Relaxed structures: Cmcm CaPtO3(010) on R-3m RbTbSe2(0001)

4 cells of CaPtO3(010) on 6 of RbTbSe2(0001), with [001] along [1-100]; the film is strained by +0.6% and −0.8% in the plane and +0.2% along its normal. The learned potential PET-MAD placed the film on the substrate, for up to three pairs of terminations. DFT then relaxed up to 6 Å on each side of the interface, with the rest of the substrate held and the rest of the film rigid, and the same atoms of each slab alone.

The strained slab of Cmcm CaPtO3(010) alone (40 Ca, 120 O and 40 Pt atoms), relaxed in r2SCAN+rVV10:
200
Lattice="-6.3226 -3.6503 0 6.3226 -10.951 0 0 0 38.4" pbc="T T F"
Ca 4.961 -8.736 7.473
Ca 3.38 -5.998 7.473
Ca 1.8 -3.261 7.473
Ca 0.219 -0.523 7.473
O 0.707 -13.017 8.085
O 4.473 -10.843 8.085
O -0.874 -10.28 8.085
O 2.893 -8.105 8.085
O -2.455 -7.542 8.085
O 1.312 -5.367 8.085
O -4.035 -4.804 8.085
O -0.269 -2.63 8.085
O 1.799 -10.559 8.46
O 0.218 -7.822 8.46
O -1.363 -5.084 8.46
O -2.943 -2.346 8.46
Pt 0.309 -11.422 9.349
Pt 3.29 -9.701 9.349
Pt -1.271 -8.684 9.349
Pt 1.709 -6.963 9.349
Pt -2.852 -5.946 9.349
Pt 0.129 -4.226 9.349
Pt -4.433 -3.208 9.349
Pt -1.452 -1.488 9.349
O 4.961 -8.737 10.132
O 3.381 -5.999 10.132
O 1.8 -3.261 10.132
O 0.219 -0.524 10.132
O 1.356 -12.643 10.598
O 3.824 -11.218 10.598
O -0.225 -9.905 10.598
O 2.244 -8.48 10.598
O -1.805 -7.167 10.598
O 0.663 -5.742 10.598
O -3.386 -4.429 10.598
O -0.918 -3.005 10.598
Ca 1.801 -10.563 11.833
Ca 5.751 -10.106 11.76
Ca 0.22 -7.825 11.833
Ca 4.171 -7.368 11.76
Ca -1.361 -5.087 11.833
Ca 2.59 -4.63 11.76
Ca -2.941 -2.349 11.833
Ca 1.009 -1.893 11.76
O -0.068 -11.637 12.997
O 3.667 -9.487 13
O -1.648 -8.899 12.997
O 2.087 -6.749 13
O -3.229 -6.162 12.997
O 0.506 -4.011 13
O -4.81 -3.424 12.997
O -1.075 -1.273 13
O 2.592 -11.932 13.435
O 1.011 -9.194 13.435
O -0.569 -6.456 13.435
O -2.15 -3.719 13.435
Pt 1.01 -12.845 14.265
Pt 4.17 -11.017 14.268
Pt -0.57 -10.107 14.265
Pt 2.589 -8.279 14.268
Pt -2.151 -7.37 14.265
Pt 1.008 -5.541 14.268
Pt -3.732 -4.632 14.265
Pt -0.572 -2.803 14.268
O 5.751 -10.101 15.097
O 4.17 -7.364 15.097
O 2.589 -4.626 15.097
O 1.009 -1.888 15.097
O 0.508 -11.315 15.533
O 3.093 -9.809 15.537
O -1.073 -8.577 15.533
O 1.512 -7.071 15.537
O -2.654 -5.839 15.533
O -0.069 -4.333 15.537
O -4.234 -3.102 15.533
O -1.649 -1.596 15.537
Ca 2.589 -11.931 16.722
Ca 1.009 -9.193 16.722
Ca 4.959 -8.735 16.745
Ca -0.572 -6.456 16.722
Ca 3.379 -5.997 16.745
Ca -2.153 -3.718 16.722
Ca 1.798 -3.259 16.745
Ca 0.217 -0.522 16.745
O 0.722 -13.006 17.931
O 4.457 -10.855 17.934
O -0.858 -10.268 17.931
O 2.877 -8.118 17.934
O -2.439 -7.531 17.931
O 1.296 -5.38 17.934
O -4.02 -4.793 17.931
O -0.284 -2.642 17.934
O 1.802 -10.563 18.369
O 0.221 -7.825 18.369
O -1.36 -5.087 18.369
O -2.94 -2.35 18.369
Pt 0.22 -11.476 19.199
Pt 3.379 -9.648 19.202
Pt -1.361 -8.738 19.199
Pt 1.799 -6.91 19.202
Pt -2.941 -6.001 19.199
Pt 0.218 -4.172 19.202
Pt -4.522 -3.263 19.199
Pt -1.363 -1.435 19.202
O 4.96 -8.733 20.031
O 3.38 -5.995 20.031
O 1.799 -3.257 20.031
O 0.218 -0.519 20.031
O 1.298 -12.684 20.467
O 3.883 -11.178 20.47
O -0.283 -9.946 20.467
O 2.302 -8.44 20.47
O -1.863 -7.208 20.467
O 0.722 -5.702 20.47
O -3.444 -4.47 20.467
O -0.859 -2.965 20.47
Ca 1.799 -10.562 21.656
Ca 5.75 -10.104 21.678
Ca 0.218 -7.824 21.656
Ca 4.169 -7.366 21.678
Ca -1.362 -5.087 21.656
Ca 2.588 -4.628 21.678
Ca -2.943 -2.349 21.656
Ca 1.008 -1.891 21.678
O -0.068 -11.637 22.864
O 3.667 -9.487 22.867
O -1.648 -8.899 22.864
O 2.087 -6.749 22.867
O -3.229 -6.162 22.864
O 0.506 -4.011 22.867
O -4.81 -3.424 22.864
O -1.075 -1.273 22.867
O 2.592 -11.932 23.302
O 1.011 -9.194 23.302
O -0.569 -6.456 23.302
O -2.15 -3.719 23.302
Pt 1.01 -12.845 24.133
Pt 4.17 -11.017 24.135
Pt -0.57 -10.107 24.133
Pt 2.589 -8.279 24.135
Pt -2.151 -7.37 24.133
Pt 1.008 -5.541 24.135
Pt -3.732 -4.632 24.133
Pt -0.572 -2.803 24.135
O 5.751 -10.101 24.964
O 4.17 -7.364 24.964
O 2.589 -4.626 24.964
O 1.009 -1.888 24.964
O 0.508 -11.315 25.401
O 3.093 -9.809 25.404
O -1.073 -8.577 25.401
O 1.512 -7.071 25.404
O -2.654 -5.839 25.401
O -0.069 -4.333 25.404
O -4.234 -3.102 25.401
O -1.649 -1.596 25.404
Ca 2.589 -11.931 26.634
Ca 1.008 -9.193 26.634
Ca 4.96 -8.734 26.562
Ca -0.572 -6.455 26.634
Ca 3.379 -5.996 26.562
Ca -2.153 -3.717 26.634
Ca 1.798 -3.258 26.562
Ca 0.218 -0.52 26.562
O 0.672 -13.035 27.813
O 4.504 -10.819 27.815
O -0.909 -10.297 27.813
O 2.924 -8.082 27.815
O -2.489 -7.56 27.813
O 1.343 -5.344 27.815
O -4.07 -4.822 27.813
O -0.238 -2.606 27.815
O 1.802 -10.562 28.288
O 0.222 -7.825 28.288
O -1.359 -5.087 28.288
O -2.94 -2.349 28.288
Pt 0.142 -11.516 29.059
Pt 3.455 -9.6 29.059
Pt -1.438 -8.778 29.059
Pt 1.874 -6.862 29.059
Pt -3.019 -6.04 29.059
Pt 0.294 -4.125 29.059
Pt -4.6 -3.302 29.059
Pt -1.287 -1.387 29.059
O 4.956 -8.725 29.91
O 3.375 -5.988 29.91
O 1.794 -3.25 29.91
O 0.214 -0.512 29.91
O 1.315 -12.663 30.324
O 3.861 -11.19 30.322
O -0.266 -9.925 30.324
O 2.281 -8.453 30.322
O -1.846 -7.187 30.324
O 0.7 -5.715 30.322
O -3.427 -4.449 30.324
O -0.881 -2.977 30.322
Ca 1.799 -10.556 30.972
Ca 0.219 -7.818 30.972
Ca -1.362 -5.08 30.972
Ca -2.943 -2.342 30.972

The interface (40 Ca, 120 O, 40 Pt, 18 Rb, 36 Se and 18 Tb atoms), relaxed in r2SCAN+rVV10:
272
Lattice="-6.3226 -3.6503 0 6.3226 -10.951 0 0 0 64" pbc="T T F"
Rb 2.088 -10.967 6.597
Rb -0.02 -7.317 6.597
Rb -2.127 -3.666 6.597
Se -0.01 -12.174 8.712
Se -2.117 -8.524 8.712
Se 2.114 -8.514 8.702
Se -4.225 -4.873 8.712
Se 0.007 -4.864 8.702
Se -2.101 -1.214 8.702
Tb 4.229 -9.729 10.25
Tb 2.121 -6.079 10.25
Tb 0.014 -2.428 10.25
Tb -0.021 -9.746 10.264
Tb -2.128 -6.096 10.264
Tb -4.236 -2.446 10.264
Se 2.107 -10.951 11.82
Se 0 -7.301 11.82
Se 4.215 -7.301 11.82
Se -2.108 -3.65 11.82
Se 2.107 -3.65 11.82
Se 0 0 11.82
Rb 0 -12.168 14.206
Rb -2.108 -8.518 14.206
Rb 2.107 -8.518 14.206
Rb -4.215 -4.867 14.206
Rb 0 -4.867 14.206
Rb -2.107 -1.217 14.206
Se 0 -9.734 16.591
Se 4.215 -9.734 16.591
Se -2.107 -6.084 16.591
Se 2.108 -6.084 16.591
Se -4.215 -2.434 16.591
Se 0 -2.434 16.591
Tb 2.107 -10.951 18.155
Tb 0 -7.301 18.155
Tb 4.215 -7.301 18.155
Tb -2.108 -3.65 18.155
Tb 2.107 -3.65 18.155
Tb 0 0 18.155
Se 0 -12.168 19.72
Se -2.108 -8.518 19.72
Se 2.107 -8.518 19.72
Se -4.215 -4.867 19.72
Se 0 -4.867 19.72
Se -2.107 -1.217 19.72
Rb 0 -9.734 22.105
Rb 4.215 -9.734 22.105
Rb -2.107 -6.084 22.105
Rb 2.108 -6.084 22.105
Rb -4.215 -2.434 22.105
Rb 0 -2.434 22.105
Se 0.01 -14.593 24.458
Se -2.105 -10.944 24.465
Se 2.103 -10.946 24.461
Se -4.21 -7.299 24.465
Se -0.008 -7.302 24.464
Se -2.108 -3.654 24.46
Tb 4.238 -12.152 26.035
Tb -0.016 -12.165 26.068
Tb -2.123 -8.522 26.084
Tb 2.119 -8.503 26.05
Tb -4.222 -4.88 26.069
Tb 0.014 -4.86 26.051
Se 0.008 -9.713 27.541
Se -2.088 -6.081 27.547
Se -4.198 -2.424 27.505
Se 4.216 -9.737 27.582
Se 2.096 -6.088 27.582
Se -0.005 -2.427 27.58
Rb 2 -11.015 29.858
Rb -2.201 -3.7 29.873
Rb -0.047 -7.319 29.972
O 0.83 -14.034 30.504
O -0.786 -11.335 30.489
O -2.423 -8.616 30.468
O -3.97 -5.841 30.484
Pt -1.757 -10.057 31.64
Pt -3.339 -7.314 31.638
Pt -0.189 -12.801 31.66
Pt -4.931 -4.581 31.657
O 1.367 -11.905 32.548
O -0.179 -9.143 32.51
O -1.752 -6.407 32.505
O -3.372 -3.687 32.544
O 0.146 -14.432 32.948
O -1.431 -11.688 32.938
O -3.002 -8.948 32.926
O -4.588 -6.216 32.935
Ca -1.097 -7.849 34.041
Ca -2.671 -5.123 34.049
Ca 2.064 -13.328 34.069
Ca 0.477 -10.578 34.053
Ca 4.663 -9.997 34.146
Ca 3.083 -7.258 34.136
Ca 1.505 -4.523 34.134
Ca -0.077 -1.786 34.145
O 2.685 -11.135 35.2
O 1.103 -8.398 35.199
O -0.477 -5.661 35.198
O -2.057 -2.922 35.2
O 0.104 -12.632 35.33
O -1.476 -9.894 35.326
O -3.055 -7.157 35.325
O -4.636 -4.421 35.329
O 5.329 -11.44 35.73
O 3.746 -8.698 35.727
O 2.167 -5.963 35.724
O 0.589 -3.23 35.727
Pt 3.739 -12.351 36.523
Pt 2.158 -9.613 36.522
Pt 0.578 -6.875 36.521
Pt -1.002 -4.139 36.522
Pt 0.591 -14.177 36.569
Pt -0.99 -11.439 36.568
Pt -2.57 -8.701 36.566
Pt -4.151 -5.964 36.567
O 2.16 -13.262 37.37
O 0.579 -10.525 37.37
O -1.001 -7.787 37.37
O -2.582 -5.049 37.37
O -0.491 -12.979 37.807
O 3.236 -10.814 37.81
O -2.071 -10.241 37.807
O 1.655 -8.076 37.81
O -3.652 -7.503 37.807
O 0.074 -5.339 37.81
O -5.233 -4.766 37.807
O -1.506 -2.601 37.81
Ca 1.372 -11.894 39.018
Ca 5.325 -11.44 38.995
Ca -0.209 -9.156 39.018
Ca 3.744 -8.702 38.995
Ca -1.789 -6.418 39.018
Ca 2.164 -5.964 38.995
Ca -3.37 -3.681 39.018
Ca 0.583 -3.226 38.995
O 0.867 -14.011 40.204
O 3.459 -12.52 40.207
O -0.714 -11.273 40.204
O 1.879 -9.782 40.207
O -2.295 -8.535 40.204
O 0.298 -7.044 40.207
O -3.875 -5.797 40.204
O -1.283 -4.306 40.207
O 4.534 -10.073 40.642
O 2.953 -7.335 40.642
O 1.373 -4.598 40.642
O -0.208 -1.86 40.642
Pt -0.207 -12.81 41.472
Pt 2.953 -10.982 41.475
Pt -1.788 -10.073 41.472
Pt 1.372 -8.244 41.475
Pt -3.368 -7.335 41.472
Pt -0.209 -5.506 41.475
Pt -4.949 -4.597 41.472
Pt -1.789 -2.769 41.475
O 1.369 -11.894 42.304
O -0.211 -9.156 42.304
O -1.792 -6.418 42.304
O -3.373 -3.68 42.304
O 0.3 -14.348 42.74
O 4.026 -12.183 42.743
O -1.281 -11.61 42.74
O 2.445 -9.445 42.743
O -2.861 -8.872 42.74
O 0.865 -6.708 42.743
O -4.442 -6.135 42.74
O -0.716 -3.97 42.743
Ca 4.535 -10.071 43.929
Ca 2.954 -7.333 43.929
Ca 1.373 -4.595 43.929
Ca -0.207 -1.857 43.929
Ca 2.162 -13.263 43.952
Ca 0.582 -10.525 43.952
Ca -0.999 -7.787 43.952
Ca -2.58 -5.05 43.952
O 0.076 -12.642 45.138
O 2.669 -11.151 45.141
O -1.504 -9.904 45.138
O 1.088 -8.413 45.141
O -3.085 -7.166 45.138
O -0.492 -5.675 45.141
O -4.665 -4.428 45.138
O -2.073 -2.937 45.141
O 5.324 -11.442 45.575
O 3.744 -8.704 45.575
O 2.163 -5.967 45.575
O 0.582 -3.229 45.575
Pt 0.583 -14.179 46.406
Pt 3.743 -12.351 46.408
Pt -0.997 -11.442 46.406
Pt 2.162 -9.613 46.408
Pt -2.578 -8.704 46.406
Pt 0.582 -6.875 46.408
Pt -4.159 -5.966 46.406
Pt -0.999 -4.138 46.408
O 2.16 -13.262 47.238
O 0.579 -10.525 47.238
O -1.001 -7.787 47.238
O -2.582 -5.049 47.238
O -0.491 -12.979 47.674
O 3.236 -10.814 47.677
O -2.071 -10.241 47.674
O 1.655 -8.076 47.677
O -3.652 -7.503 47.674
O 0.074 -5.339 47.677
O -5.233 -4.766 47.674
O -1.506 -2.601 47.677
Ca 1.372 -11.894 48.885
Ca 5.325 -11.44 48.863
Ca -0.209 -9.156 48.885
Ca 3.744 -8.702 48.863
Ca -1.789 -6.418 48.885
Ca 2.164 -5.964 48.863
Ca -3.37 -3.681 48.885
Ca 0.583 -3.226 48.863
O 0.867 -14.011 50.071
O 3.459 -12.52 50.074
O -0.714 -11.273 50.071
O 1.879 -9.782 50.074
O -2.295 -8.535 50.071
O 0.298 -7.044 50.074
O -3.875 -5.797 50.071
O -1.283 -4.306 50.074
O 4.534 -10.073 50.509
O 2.953 -7.335 50.509
O 1.373 -4.598 50.509
O -0.208 -1.86 50.509
Pt 2.959 -10.982 51.313
Pt 1.378 -8.244 51.313
Pt -0.202 -5.506 51.313
Pt -1.783 -2.769 51.313
Pt -0.208 -12.808 51.355
Pt -1.789 -10.07 51.355
Pt -3.37 -7.332 51.355
Pt -4.95 -4.595 51.355
O 1.376 -11.892 52.167
O -0.205 -9.154 52.167
O -1.786 -6.416 52.167
O -3.366 -3.678 52.167
O 4.053 -12.177 52.556
O 2.472 -9.439 52.556
O 0.892 -6.701 52.556
O -0.689 -3.963 52.556
O 0.329 -14.323 52.661
O -1.252 -11.585 52.661
O -2.832 -8.848 52.661
O -4.413 -6.11 52.661
Ca 2.304 -13.181 53.754
Ca 0.724 -10.444 53.754
Ca 4.442 -10.127 53.791
Ca -0.857 -7.706 53.754
Ca 2.862 -7.39 53.791
Ca -2.438 -4.968 53.754
Ca 1.281 -4.652 53.791
Ca -0.3 -1.914 53.791
O 2.556 -11.207 54.995
O 0.975 -8.469 54.995
O -0.606 -5.731 54.995
O -2.186 -2.994 54.995
O 5.339 -11.437 55.313
O 3.759 -8.699 55.313
O 2.178 -5.962 55.313
O 0.597 -3.224 55.313
Pt 3.856 -12.279 56.266
Pt 2.275 -9.542 56.266
Pt 0.694 -6.804 56.266
Pt -0.886 -4.066 56.266
O 3.205 -10.836 57.411
O 1.624 -8.098 57.411
O 0.043 -5.36 57.411
O -1.537 -2.623 57.411

The strained slab of Cmcm CaPtO3(010) alone (40 Ca, 120 O and 40 Pt atoms), relaxed in r2SCAN+rVV10:
200
Lattice="-6.3226 -3.6503 0 6.3226 -10.951 0 0 0 40.32" pbc="T T F"
O 0.843 -14.028 6.69
O -0.737 -11.29 6.69
O -2.318 -8.552 6.69
O -3.899 -5.815 6.69
Pt -0.131 -12.762 7.839
Pt -1.712 -10.024 7.839
Pt -3.292 -7.286 7.839
Pt -4.873 -4.549 7.839
O 1.333 -11.927 8.808
O -0.248 -9.189 8.808
O -1.829 -6.452 8.808
O -3.409 -3.714 8.808
O 0.178 -14.412 9.134
O -1.403 -11.674 9.134
O -2.984 -8.936 9.134
O -4.564 -6.199 9.134
Ca 2.063 -13.329 10.29
Ca 0.482 -10.591 10.29
Ca 4.684 -9.986 10.308
Ca -1.099 -7.854 10.29
Ca 3.103 -7.249 10.308
Ca -2.679 -5.116 10.29
Ca 1.522 -4.511 10.308
Ca -0.058 -1.773 10.308
O 2.686 -11.136 11.442
O 1.105 -8.398 11.442
O -0.476 -5.66 11.441
O -2.056 -2.923 11.441
O 0.095 -12.64 11.551
O -1.486 -9.902 11.551
O -3.067 -7.164 11.551
O -4.647 -4.427 11.551
O 5.322 -11.444 11.928
O 3.741 -8.706 11.928
O 2.161 -5.968 11.928
O 0.58 -3.23 11.928
Pt 3.738 -12.353 12.741
Pt 2.158 -9.615 12.741
Pt 0.577 -6.878 12.741
Pt -1.004 -4.14 12.741
Pt 0.58 -14.185 12.783
Pt -1.001 -11.447 12.784
Pt -2.582 -8.71 12.783
Pt -4.162 -5.972 12.783
O 2.153 -13.268 13.588
O 0.572 -10.53 13.588
O -1.009 -7.793 13.588
O -2.589 -5.055 13.588
O -0.498 -12.985 14.024
O 3.228 -10.82 14.027
O -2.078 -10.247 14.024
O 1.648 -8.082 14.027
O -3.659 -7.509 14.024
O 0.067 -5.344 14.027
O -5.24 -4.771 14.024
O -1.514 -2.607 14.027
Ca 1.365 -11.9 15.236
Ca 5.318 -11.445 15.213
Ca -0.216 -9.162 15.236
Ca 3.737 -8.707 15.213
Ca -1.797 -6.424 15.236
Ca 2.157 -5.97 15.213
Ca -3.377 -3.686 15.236
Ca 0.576 -3.232 15.213
O 0.86 -14.016 16.422
O 3.452 -12.525 16.425
O -0.721 -11.278 16.422
O 1.872 -9.787 16.425
O -2.302 -8.541 16.422
O 0.291 -7.05 16.425
O -3.882 -5.803 16.422
O -1.29 -4.312 16.425
O 4.527 -10.079 16.859
O 2.946 -7.341 16.859
O 1.366 -4.603 16.859
O -0.215 -1.866 16.859
Pt -0.214 -12.816 17.69
Pt 2.946 -10.988 17.692
Pt -1.795 -10.078 17.69
Pt 1.365 -8.25 17.692
Pt -3.375 -7.341 17.69
Pt -0.216 -5.512 17.692
Pt -4.956 -4.603 17.69
Pt -1.796 -2.774 17.692
O 1.362 -11.899 18.522
O -0.218 -9.162 18.522
O -1.799 -6.424 18.522
O -3.38 -3.686 18.522
O 0.293 -14.354 18.958
O 4.019 -12.189 18.961
O -1.288 -11.616 18.958
O 2.438 -9.451 18.961
O -2.869 -8.878 18.958
O 0.857 -6.713 18.961
O -4.449 -6.14 18.958
O -0.723 -3.975 18.961
Ca 4.528 -10.076 20.147
Ca 2.947 -7.338 20.147
Ca 1.366 -4.601 20.147
Ca -0.214 -1.863 20.147
Ca 2.155 -13.268 20.169
Ca 0.574 -10.531 20.169
Ca -1.006 -7.793 20.169
Ca -2.587 -5.055 20.169
O 0.069 -12.647 21.355
O 2.662 -11.156 21.358
O -1.511 -9.91 21.355
O 1.081 -8.418 21.358
O -3.092 -7.172 21.355
O -0.499 -5.681 21.358
O -4.673 -4.434 21.355
O -2.08 -2.943 21.358
O 5.317 -11.448 21.793
O 3.737 -8.71 21.793
O 2.156 -5.972 21.793
O 0.575 -3.234 21.793
Pt 0.576 -14.185 22.623
Pt 3.736 -12.357 22.626
Pt -1.004 -11.447 22.623
Pt 2.155 -9.619 22.626
Pt -2.585 -8.71 22.623
Pt 0.575 -6.881 22.626
Pt -4.166 -5.972 22.623
Pt -1.006 -4.143 22.626
O 2.153 -13.268 23.455
O 0.572 -10.53 23.455
O -1.009 -7.793 23.455
O -2.589 -5.055 23.455
O -0.498 -12.985 23.891
O 3.228 -10.82 23.895
O -2.078 -10.247 23.891
O 1.648 -8.082 23.895
O -3.659 -7.509 23.891
O 0.067 -5.344 23.895
O -5.24 -4.771 23.891
O -1.514 -2.607 23.895
Ca 1.365 -11.9 25.103
Ca 5.318 -11.445 25.08
Ca -0.216 -9.162 25.103
Ca 3.737 -8.707 25.08
Ca -1.797 -6.424 25.103
Ca 2.157 -5.97 25.08
Ca -3.377 -3.686 25.103
Ca 0.576 -3.232 25.08
O 0.86 -14.016 26.289
O 3.452 -12.525 26.292
O -0.721 -11.278 26.289
O 1.872 -9.787 26.292
O -2.302 -8.541 26.289
O 0.291 -7.05 26.292
O -3.882 -5.803 26.289
O -1.29 -4.312 26.292
O 4.527 -10.079 26.726
O 2.946 -7.341 26.726
O 1.366 -4.603 26.726
O -0.215 -1.866 26.726
Pt 2.952 -10.988 27.531
Pt 1.371 -8.25 27.531
Pt -0.21 -5.512 27.531
Pt -1.79 -2.774 27.531
Pt -0.216 -12.813 27.572
Pt -1.796 -10.076 27.572
Pt -3.377 -7.338 27.572
Pt -4.957 -4.6 27.572
O 1.369 -11.897 28.384
O -0.212 -9.159 28.384
O -1.793 -6.422 28.384
O -3.373 -3.684 28.384
O 4.046 -12.182 28.774
O 2.465 -9.444 28.774
O 0.885 -6.707 28.774
O -0.696 -3.969 28.774
O 0.322 -14.329 28.878
O -1.259 -11.591 28.878
O -2.839 -8.853 28.878
O -4.42 -6.115 28.878
Ca 2.297 -13.187 29.972
Ca 0.716 -10.449 29.972
Ca 4.435 -10.133 30.009
Ca -0.864 -7.711 29.972
Ca 2.854 -7.395 30.009
Ca -2.445 -4.974 29.972
Ca 1.274 -4.657 30.009
Ca -0.307 -1.92 30.009
O 2.549 -11.213 31.213
O 0.968 -8.475 31.213
O -0.613 -5.737 31.213
O -2.193 -2.999 31.213
O 5.332 -11.443 31.531
O 3.751 -8.705 31.531
O 2.171 -5.967 31.531
O 0.59 -3.229 31.531
Pt 3.849 -12.285 32.484
Pt 2.268 -9.547 32.484
Pt 0.687 -6.809 32.484
Pt -0.893 -4.072 32.484
O 3.197 -10.841 33.628
O 1.617 -8.104 33.628
O 0.036 -5.366 33.628
O -1.545 -2.628 33.628
